Relaxed structures: Ccce AuSn4(001) on I41/amd ZrSiO4(100)

2 cells of AuSn4(001) on 2 of ZrSiO4(100), with [100] along [010]; the film is strained by +1.5% and +1.1% in the plane and −1.3% along its normal. The learned potential PET-MAD placed the film on the substrate, for up to three pairs of terminations. DFT then relaxed up to 6 Å on each side of the interface, with the rest of the substrate held and the rest of the film rigid, and the same atoms of each slab alone.

The strained slab of Ccce AuSn4(001) alone (8 Au and 32 Sn atoms), relaxed in r2SCAN+rVV10:
40
Lattice="0 6.6055 0 -11.9793 0 0 0 0 25.6" pbc="T T F"
Sn -0.818 0.571 7.083
Sn -3.07 2.876 7.068
Sn -6.148 3.508 7.303
Sn -9.717 6.548 7.286
Au -7.942 1.728 8.301
Au -1.955 5.026 8.342
Sn -9.42 4.035 8.894
Sn -6.47 6.025 8.905
Sn -3.584 0.657 9.1
Sn -0.326 2.798 9.111
Sn -3.581 3.797 10.217
Sn -0.347 6.259 10.229
Sn -9.559 0.586 10.321
Sn -6.348 2.861 10.335
Au -7.958 5.024 11.231
Au -1.97 1.721 11.317
Sn -6.379 0.613 12.298
Sn -9.531 2.823 12.305
Sn -0.39 3.916 12.298
Sn -3.541 6.125 12.305
Sn -0.392 0.614 13.393
Sn -3.544 2.823 13.392
Sn -6.381 3.917 13.393
Sn -9.533 6.125 13.392
Au -7.958 1.719 14.432
Au -1.968 5.022 14.432
Sn -3.578 0.511 15.437
Sn -0.365 2.92 15.421
Sn -9.568 3.814 15.437
Sn -6.354 6.223 15.421
Sn -9.528 0.662 16.695
Sn -6.388 2.778 16.692
Sn -3.538 3.965 16.695
Sn -0.399 6.081 16.692
Au -1.967 1.72 17.368
Au -7.957 5.023 17.368
Sn -6.49 0.418 18.518
Sn -9.395 3.01 18.54
Sn -0.5 3.72 18.518
Sn -3.405 6.313 18.54
